Crystal record: NaIrTe2 (P63/mmc)

NaIrTe2 was derived from CsIrS2 (P63/mmc; itself a constructed crystal) by replacing S by Te, then replacing Cs by Na.

Structure relaxed by r2SCAN in our DFT code. Also run on that structure: the hybrid HSE06 (VASP). Relaxed separately: PBEsol (our DFT code).

Computing times, on virtual CPUs of a shared AMD EPYC server
Method | k-points | One run
r2SCAN (our DFT code) | 8×8×2 | 50 s on 1 CPU
PBEsol (our DFT code) | 8×8×2 | 23 s on 1 CPU
SCAN (GPAW) | 8×8×2 | not given
DSH (our DFT code) | 4×4×1 | 53 s on 1 CPU
HSE06 (VASP) | 4×4×1 | not given
One run is the wall time to compute the 8-atom cell from scratch, at fixed geometry with those k-points, plus any analysis of its bands, orbitals and charges, which differs between methods. One run of DSH (our DFT code) leaves out the run for its permittivity. Semilocal runs correct the energies, forces and stresses of HSE06 (VASP) for a coarse k-mesh, and a single run's time leaves them out.

Spin-orbit coupling is left out of the properties listed below, though the crystal holds Ir and Te. The HSE06 k-mesh is coarse, which can put its gap about 0.05 eV off.

The crystal is hexagonal (P63/mmc). Its primitive cell in fractional coordinates:
a, b, c = 4.041, 4.041, 14.754 Å; α, β, γ = 90°, 90°, 120°
Te 0.3333 0.6667 0.5904
Te 0.6667 0.3333 0.4096
Te 0.6667 0.3333 0.0904
Te 0.3333 0.6667 0.9096
Na 0.3333 0.6667 0.25
Na 0.6667 0.3333 0.75
Ir 0 0 0
Ir 0 0 0.5

Na has 6 Te at 3.31 Å.

Band gap (eV): r2SCAN gives 0.74, HSE06 gives 1.08, PBEsol gives 0.37
Formation energy (eV/atom): r2SCAN gives −0.537, PBEsol gives −0.408
Volume per atom (Å³): r2SCAN gives 26.08, PBEsol gives 25.71
Bulk modulus (GPa): PBEsol gives 47
Harmonic-mean electron mass (m_e): PBEsol gives 0.211
Harmonic-mean hole mass (m_e): r2SCAN gives 0.57, PBEsol gives 0.51

In r2SCAN the gap is indirect; the valence edge is mainly Te p; the conduction edge is mainly Ir d and Na s. In Quantum ESPRESSO, PBEsol gives a formation energy of −0.360 eV/atom (while in our DFT code it gives −0.408 eV/atom).

At 0 K, r2SCAN finds no imaginary vibration at the zone centre.